Relaxed crystal structures

BiPd2ZrS6 (P-3m1), relaxed in r2SCAN+rVV10:
{"group": "P-3m1", "cell": {"a": 3.579, "c": 19.393}, "sites": [["Bi", "1a", 0, 0, 0], ["Pd", "2d", "1/3", "2/3", 0.2079], ["Zr", "1b", 0, 0, 0.5], ["S", "2c", 0, 0, 0.1441], ["S", "2d", "1/3", "2/3", 0.4232], ["S", "2d", "1/3", "2/3", 0.7278]]}

BiPd2ZrS6 (P-1), relaxed in r2SCAN+rVV10:
{"group": "P-1", "cell": {"a": 7.091, "b": 7.386, "c": 39.658, "alpha": 90.59, "beta": 84.25, "gamma": 61.31}, "sites": [["Pd", "1a", 0, 0, 0], ["Pd", "1d", 0.5, 0, 0], ["Pd", "1c", 0, 0.5, 0], ["Pd", "1e", 0.5, 0.5, 0], ["Pd", "2i", 0.0374, 0.8306, 0.0845], ["Pd", "2i", 0.5374, 0.8306, 0.0845], ["Pd", "2i", 0.0446, 0.3242, 0.0774], ["Pd", "2i", 0.5446, 0.3241, 0.0774], ["Pd", "2i", 0.07, 0.1964, 0.1461], ["Pd", "2i", 0.57, 0.1964, 0.1461], ["S", "2i", 0.9043, 0.1291, 0.0556], ["S", "2i", 0.4043, 0.1291, 0.0556], ["S", "2i", 0.1418, 0.6875, 0.0258], ["S", "2i", 0.6418, 0.6875, 0.0258], ["S", "2i", -0.0604, 0.9632, 0.1407], ["S", "2i", 0.4396, 0.9632, 0.1407], ["S", "2i", 0.6882, 0.5091, 0.1023], ["S", "2i", 0.1882, 0.5091, 0.1023], ["S", "2i", 0.6932, 0.4414, 0.1538], ["S", "2i", 0.1932, 0.4414, 0.1538], ["S", "2i", 0.2602, 0.228, 0.2258], ["S", "2i", 0.7599, 0.2278, 0.2258], ["S", "2i", 0.2594, 0.7293, 0.2254], ["S", "2i", 0.7591, 0.7302, 0.2254], ["Zr", "2i", 1.0661, 0.574, 0.2625], ["Zr", "2i", 0.5666, 0.5738, 0.2625], ["Zr", "2i", 1.0673, 0.0721, 0.2628], ["Zr", "2i", 0.567, 0.0728, 0.263], ["S", "2i", 0.8735, 0.9178, 0.2999], ["S", "2i", 0.3746, 0.9176, 0.2998], ["S", "2i", 0.8738, 0.4169, 0.2994], ["S", "2i", 0.3721, 0.4205, 0.2995], ["S", "2i", 0.0919, -0.0503, 0.3789], ["S", "2i", 0.456, 0.2604, 0.3807], ["S", "2i", 0.7639, 0.6431, 0.3806], ["Bi", "2i", 0.7408, -0.0351, 0.4143], ["Bi", "2i", 0.0962, 0.2785, 0.4131], ["Bi", "2i", 0.41, 0.6503, 0.4132], ["S", "2i", 0.3505, -0.0169, 0.4572], ["S", "2i", 0.674, 0.3621, 0.46], ["S", "2i", 0.0525, 0.6043, 0.4599], ["Bi", "2i", 0.3286, 0.3433, 0.5]]}

BiPd2ZrS6 (P-1), relaxed in r2SCAN+rVV10:
{"group": "P-1", "cell": {"a": 6.694, "b": 6.922, "c": 11.933, "alpha": 89.57, "beta": 78.62, "gamma": 121}, "sites": [["Pd", "1a", 0, 0, 0], ["Pd", "1d", 0.5, 0, 0], ["Pd", "1c", 0, 0.5, 0], ["Pd", "1e", 0.5, 0.5, 0], ["S", "2i", 0.1088, 0.7987, 0.113], ["S", "2i", 0.1038, 0.3065, 0.1114], ["S", "2i", 0.6053, 0.7998, 0.1068], ["Bi", "2i", 0.6179, 0.0546, 0.2825], ["S", "2i", 0.9051, 0.0208, 0.3901], ["S", "2i", 0.5675, 0.4216, 0.3665], ["S", "2i", 0.2011, 0.6709, 0.3823], ["Zr", "2i", 0.8171, 0.6512, 0.5023]]}

BiPd2ZrS6 (P2/m), relaxed in r2SCAN+rVV10:
{"group": "P2/m", "cell": {"a": 6.25, "b": 3.643, "c": 74.927, "beta": 90.24}, "sites": [["Pd", "1a", 0, 0, 0], ["Pd", "1e", 0.5, 0.5, 0], ["S", "2m", 0.678, 0, 0.0177], ["S", "2n", 0.1644, 0.5, 0.0162], ["Bi", "2n", 0.8418, 0.5, 0.0454], ["S", "2n", 0.4384, 0.5, 0.0584], ["S", "2m", 0.9334, 0, 0.0711], ["Bi", "2m", 0.5307, 0, 0.0836], ["S", "2n", 0.2415, 0.5, 0.1089], ["S", "2n", 0.7585, 0.5, 0.11], ["S", "2n", 0.2356, 0.5, 0.154], ["S", "2n", 0.7483, 0.5, 0.1546], ["S", "2n", 0.2251, 0.5, 0.1985], ["S", "2n", 0.7416, 0.5, 0.1998], ["Pd", "2n", 0.4943, 0.5, 0.1314], ["Pd", "2n", 0.4895, 0.5, 0.1772], ["Pd", "2m", 1.0019, 0, 0.1116], ["Pd", "2m", 0.9919, 0, 0.1545], ["Pd", "2m", 0.9813, 0, 0.1972], ["Bi", "2m", 0.4543, 0, 0.2242], ["S", "2m", 0.0529, 0, 0.2374], ["S", "2n", 0.5454, 0.5, 0.2499], ["Bi", "2n", 0.1522, 0.5, 0.2628], ["S", "2m", 0.3196, 0, 0.2911], ["S", "2n", 0.8213, 0.5, 0.2931], ["Pd", "2m", 0.9927, 0, 0.3086], ["Pd", "2n", 0.4927, 0.5, 0.3089], ["S", "2m", 0.6616, 0, 0.3249], ["S", "2n", 0.1611, 0.5, 0.3246], ["S", "2m", 0.3313, 0, 0.3624], ["S", "2n", 0.8308, 0.5, 0.3625], ["Zr", "2m", 0.998, 0, 0.3821], ["Zr", "2n", 0.4983, 0.5, 0.3821], ["S", "2m", 0.6647, 0, 0.4016], ["S", "2n", 0.1649, 0.5, 0.4016], ["S", "2m", 0.3324, 0, 0.4411], ["S", "2n", 0.8324, 0.5, 0.4411], ["Zr", "2m", 0.9993, 0, 0.4606], ["Zr", "2n", 0.4993, 0.5, 0.4606], ["S", "2m", 0.6662, 0, 0.4802], ["S", "2n", 0.1662, 0.5, 0.4802]]}

Bi2Pd3S6 (C2/m), relaxed in r2SCAN+rVV10:
{"group": "C2/m", "cell": {"a": 20.788, "b": 3.611, "c": 6.264, "beta": 102.24}, "sites": [["Pd", "2a", 0, 0, 0], ["Pd", "4i", 0.0749, 0.5, 0.5459], ["S", "4i", 0.0839, 0, 0.3117], ["S", "4i", 0.0806, 0, 0.7934], ["Bi", "4i", 0.1766, 0.5, 0.0939], ["S", "4i", 0.269, 0, 0.2595]]}

BiPd2ZrS6 (Pm), relaxed in r2SCAN+rVV10:
{"group": "Pm", "cell": {"a": 6.208, "b": 3.609, "c": 38.624, "beta": 90.02}, "sites": [["Bi", "1b", 0.152, 0.5, 0.961], ["S", "1b", 0.7563, 0.5, 0.9892], ["S", "1a", 0.2514, 0, 0.0098], ["Bi", "1a", 0.8562, 0, 0.038], ["S", "1b", 0.5726, 0.5, 0.0873], ["S", "1b", 0.088, 0.5, 0.089], ["S", "1b", 0.5677, 0.5, 0.1753], ["S", "1b", 0.0776, 0.5, 0.1761], ["S", "1b", 0.5575, 0.5, 0.2623], ["S", "1b", 0.0711, 0.5, 0.2642], ["Pd", "1b", 0.8249, 0.5, 0.1309], ["Pd", "1b", 0.8202, 0.5, 0.2204], ["Pd", "1a", 0.3319, 0, 0.0925], ["Pd", "1a", 0.3227, 0, 0.1757], ["Pd", "1a", 0.3124, 0, 0.2586], ["Bi", "1a", 0.7849, 0, 0.3144], ["S", "1a", 0.3798, 0, 0.3386], ["S", "1b", 0.8469, 0.5, 0.3645], ["Zr", "1b", 0.4333, 0.5, 0.385], ["S", "1a", 0.5781, 0, 0.4278], ["S", "1a", 0.2444, 0, 0.4238], ["S", "1b", 0.4184, 0.5, 0.5055], ["S", "1a", 0.9197, 0, 0.5054], ["Zr", "1b", 0.7531, 0.5, 0.5435], ["Zr", "1a", 0.253, 0, 0.544], ["S", "1b", 0.0862, 0.5, 0.5821], ["S", "1a", 0.5875, 0, 0.5819], ["S", "1a", 0.9205, 0, 0.91], ["S", "1a", 0.4352, 0, 0.912], ["S", "1a", 0.9337, 0, 0.8229], ["S", "1a", 0.4463, 0, 0.825], ["Pd", "1a", 0.1839, 0, 0.8675], ["Pd", "1b", 0.6764, 0.5, 0.907], ["Pd", "1b", 0.6918, 0.5, 0.8281], ["Bi", "1b", 0.2188, 0.5, 0.7728], ["S", "1b", 0.625, 0.5, 0.7489], ["S", "1a", 0.1581, 0, 0.7228], ["Zr", "1a", 0.5723, 0, 0.7024], ["S", "1b", 0.4277, 0.5, 0.6596], ["S", "1b", 0.7614, 0.5, 0.6637]]}

BiPd2ZrS6 (P21/m), relaxed in r2SCAN+rVV10:
{"group": "P2_1/m", "cell": {"a": 6.208, "b": 3.609, "c": 76.894, "beta": 87.78}, "sites": [["Bi", "2e", 0.53, 0.75, 0.2483], ["S", "2e", 0.1272, 0.75, 0.2624], ["S", "2e", 0.6173, 0.25, 0.2728], ["Bi", "2e", 0.2152, 0.25, 0.287], ["S", "2e", 0.9196, 0.75, 0.3117], ["S", "2e", 0.4346, 0.75, 0.3126], ["S", "2e", 0.8931, 0.75, 0.356], ["S", "2e", 0.4028, 0.75, 0.3564], ["S", "2e", 0.8615, 0.75, 0.3997], ["S", "2e", 0.3745, 0.75, 0.4007], ["Pd", "2e", 0.1612, 0.75, 0.3337], ["Pd", "2e", 0.1345, 0.75, 0.3787], ["Pd", "2e", 0.6776, 0.25, 0.3144], ["Pd", "2e", 0.648, 0.25, 0.3562], ["Pd", "2e", 0.6171, 0.25, 0.3979], ["Bi", "2e", 0.075, 0.25, 0.426], ["S", "2e", 0.6638, 0.25, 0.4379], ["S", "2e", 0.1221, 0.75, 0.4513], ["Zr", "2e", 0.7026, 0.75, 0.4613], ["S", "2e", 0.828, 0.25, 0.4833], ["S", "2e", 0.497, 0.25, 0.4801], ["S", "2e", 0.9075, 0.75, 0.0193], ["S", "2e", 0.4081, 0.25, 0.0193], ["Zr", "2e", 0.2322, 0.75, 0.0384], ["Zr", "2e", 0.7321, 0.25, 0.0386], ["S", "2e", 0.5568, 0.75, 0.0578], ["S", "2e", 0.0575, 0.25, 0.0577], ["S", "2e", 0.3108, 0.25, 0.2226], ["S", "2e", 0.825, 0.25, 0.2236], ["S", "2e", 0.3451, 0.25, 0.1789], ["S", "2e", 0.8573, 0.25, 0.1799], ["Pd", "2e", 0.5845, 0.25, 0.2013], ["Pd", "2e", 0.0673, 0.75, 0.2212], ["Pd", "2e", 0.1019, 0.75, 0.1815], ["Bi", "2e", 0.6425, 0.75, 0.1537], ["S", "2e", 0.0546, 0.75, 0.1416], ["S", "2e", 0.594, 0.25, 0.1285], ["Zr", "2e", 0.0133, 0.25, 0.1183], ["S", "2e", 0.8791, 0.75, 0.0968], ["S", "2e", 0.2118, 0.75, 0.0988]]}

BiPd2ZrS6 (Pm), relaxed in r2SCAN+rVV10:
{"group": "Pm", "cell": {"a": 12.419, "b": 3.61, "c": 38.673, "beta": 90.11}, "sites": [["Bi", "1b", 0.076, 0.5, 0.961], ["Bi", "1b", 0.5742, 0.5, 0.9586], ["S", "1b", 0.3769, 0.5, 0.9873], ["S", "1b", 0.8783, 0.5, 0.989], ["S", "1a", 0.1258, 0, 0.0096], ["S", "1a", 0.6249, 0, 0.0073], ["Bi", "1a", 0.4282, 0, 0.0358], ["Bi", "1a", 0.928, 0, 0.0378], ["S", "1b", 0.2865, 0.5, 0.0851], ["S", "1b", 0.7869, 0.5, 0.0869], ["S", "1b", 0.0445, 0.5, 0.0886], ["S", "1b", 0.5447, 0.5, 0.0866], ["S", "1b", 0.2839, 0.5, 0.1727], ["S", "1b", 0.7857, 0.5, 0.175], ["S", "1b", 0.04, 0.5, 0.1757], ["S", "1b", 0.5397, 0.5, 0.1735], ["S", "1b", 0.2814, 0.5, 0.2607], ["S", "1b", 0.7794, 0.5, 0.2609], ["S", "1b", 0.0368, 0.5, 0.2651], ["S", "1b", 0.5378, 0.5, 0.2601], ["Pd", "1b", 0.4131, 0.5, 0.1285], ["Pd", "1b", 0.9134, 0.5, 0.1306], ["Pd", "1b", 0.4099, 0.5, 0.2176], ["Pd", "1b", 0.9129, 0.5, 0.2203], ["Pd", "1a", 0.1666, 0, 0.0913], ["Pd", "1a", 0.6664, 0, 0.0911], ["Pd", "1a", 0.162, 0, 0.1741], ["Pd", "1a", 0.6627, 0, 0.1742], ["Pd", "1a", 0.1575, 0, 0.2588], ["Pd", "1a", 0.6584, 0, 0.255], ["Bi", "1a", 0.4084, 0, 0.3102], ["Bi", "1a", 0.8766, 0, 0.3159], ["S", "1a", 0.2105, 0, 0.3389], ["S", "1a", 0.67, 0, 0.3347], ["S", "1b", 0.446, 0.5, 0.3613], ["S", "1b", 0.8934, 0.5, 0.3655], ["Zr", "1b", 0.2445, 0.5, 0.3846], ["Zr", "1b", 0.6776, 0.5, 0.3823], ["S", "1a", 0.3145, 0, 0.4278], ["S", "1a", 0.755, 0, 0.4244], ["S", "1a", 0.1478, 0, 0.4228], ["S", "1a", 0.5884, 0, 0.422], ["S", "1b", 0.2136, 0.5, 0.5038], ["S", "1b", 0.7045, 0.5, 0.5049], ["S", "1a", 0.4598, 0, 0.5064], ["S", "1a", 0.9591, 0, 0.5021], ["Zr", "1b", 0.3766, 0.5, 0.5442], ["Zr", "1b", 0.8761, 0.5, 0.5404], ["Zr", "1a", 0.1262, 0, 0.5408], ["Zr", "1a", 0.6267, 0, 0.5445], ["S", "1b", 0.0429, 0.5, 0.5786], ["S", "1b", 0.5437, 0.5, 0.5828], ["S", "1a", 0.2891, 0, 0.5812], ["S", "1a", 0.7983, 0, 0.58], ["S", "1a", 0.4584, 0, 0.9075], ["S", "1a", 0.9592, 0, 0.9104], ["S", "1a", 0.2173, 0, 0.9119], ["S", "1a", 0.7153, 0, 0.9098], ["S", "1a", 0.4652, 0, 0.8196], ["S", "1a", 0.9642, 0, 0.8245], ["S", "1a", 0.22, 0, 0.8243], ["S", "1a", 0.7222, 0, 0.8237], ["Pd", "1a", 0.0913, 0, 0.8679], ["Pd", "1a", 0.5892, 0, 0.8649], ["Pd", "1b", 0.3368, 0.5, 0.9056], ["Pd", "1b", 0.8367, 0.5, 0.9065], ["Pd", "1b", 0.3441, 0.5, 0.8257], ["Pd", "1b", 0.8434, 0.5, 0.8288], ["Bi", "1b", 0.0936, 0.5, 0.7746], ["Bi", "1b", 0.6241, 0.5, 0.7687], ["S", "1b", 0.2922, 0.5, 0.7462], ["S", "1b", 0.8313, 0.5, 0.7501], ["S", "1a", 0.0564, 0, 0.7236], ["S", "1a", 0.608, 0, 0.7192], ["Zr", "1a", 0.2583, 0, 0.7005], ["Zr", "1a", 0.8241, 0, 0.7025], ["S", "1b", 0.1883, 0.5, 0.6573], ["S", "1b", 0.7471, 0.5, 0.6604], ["S", "1b", 0.355, 0.5, 0.6622], ["S", "1b", 0.9136, 0.5, 0.6629]]}

Pd4S5 (C2/m), relaxed in r2SCAN+rVV10:
{"group": "C2/m", "cell": {"a": 28.037, "b": 3.446, "c": 6.939, "beta": 89.06}, "sites": [["Pd", "2a", 0, 0, 0], ["Pd", "2d", 0, 0.5, 0.5], ["Pd", "4i", 0.1154, 0, 0.7859], ["Pd", "4i", 0.1029, 0.5, 0.2835], ["Pd", "4i", 0.1982, 0.5, 0.1226], ["S", "4i", 0.0783, 0, 0.0872], ["S", "4i", 0.0323, 0, 0.6859], ["S", "4i", 0.1933, 0, 0.8956], ["S", "4i", 0.1357, 0, 0.4652], ["S", "4i", 0.2068, 0, 0.3561]]}

BiPd2ZrS6 (P21/c), relaxed in r2SCAN+rVV10:
{"group": "P2_1/c", "cell": {"a": 6.767, "b": 35.954, "c": 6.781, "beta": 92}, "sites": [["Bi", "4e", 0.0166, 0.2142, 0.1855], ["Bi", "4e", 0.4982, 0.061, 0.7064], ["Pd", "4e", 0.009, 0.5866, 0.5282], ["Pd", "4e", 0.2403, 0.6663, 0.8021], ["Pd", "4e", 0.2757, 0.1668, 0.7158], ["Pd", "4e", 0.4814, 0.7495, 0.0507], ["Zr", "4e", 0.029, 0.5244, 0.2439], ["Zr", "4e", 0.4711, 0.6308, 0.2808], ["S", "4e", 0.1714, 0.0291, 0.9433], ["S", "4e", 0.1598, 0.6435, 0.489], ["S", "4e", 0.2011, 0.1403, 0.4058], ["S", "4e", 0.1938, 0.7251, 0.6673], ["S", "4e", 0.2277, 0.2237, 0.5545], ["S", "4e", 0.2484, 0.0832, 0.388], ["S", "4e", 0.242, 0.505, 0.9625], ["S", "4e", 0.2653, 0.6086, 0.9645], ["S", "4e", 0.2977, 0.1134, 0.8971], ["S", "4e", 0.3097, 0.5647, 0.4074], ["S", "4e", 0.3344, 0.6909, 0.1045], ["S", "4e", 0.3798, 0.1922, 0.0138]]}

BiPd2ZrS6 (P21/c), no spin, relaxed in r2SCAN+rVV10:
{"group": "P2_1/c", "cell": {"a": 6.769, "b": 35.949, "c": 6.778, "beta": 91.95}, "sites": [["Bi", "4e", 0.0164, 0.2142, 0.1852], ["Bi", "4e", 0.4976, 0.0609, 0.7065], ["Pd", "4e", 0.0091, 0.5866, 0.5286], ["Pd", "4e", 0.2404, 0.6663, 0.8023], ["Pd", "4e", 0.2755, 0.1668, 0.7156], ["Pd", "4e", 0.4816, 0.7495, 0.0511], ["Zr", "4e", 0.0287, 0.5246, 0.2433], ["Zr", "4e", 0.4712, 0.6308, 0.2811], ["S", "4e", 0.1705, 0.029, 0.9427], ["S", "4e", 0.1597, 0.6435, 0.4892], ["S", "4e", 0.201, 0.1403, 0.4055], ["S", "4e", 0.1939, 0.7251, 0.6674], ["S", "4e", 0.2276, 0.2237, 0.5543], ["S", "4e", 0.2483, 0.0831, 0.3879], ["S", "4e", 0.2421, 0.5049, 0.9625], ["S", "4e", 0.2659, 0.6085, 0.9647], ["S", "4e", 0.2976, 0.1134, 0.897], ["S", "4e", 0.3098, 0.5647, 0.4079], ["S", "4e", 0.3345, 0.6909, 0.1048], ["S", "4e", 0.3798, 0.1922, 0.0136]]}
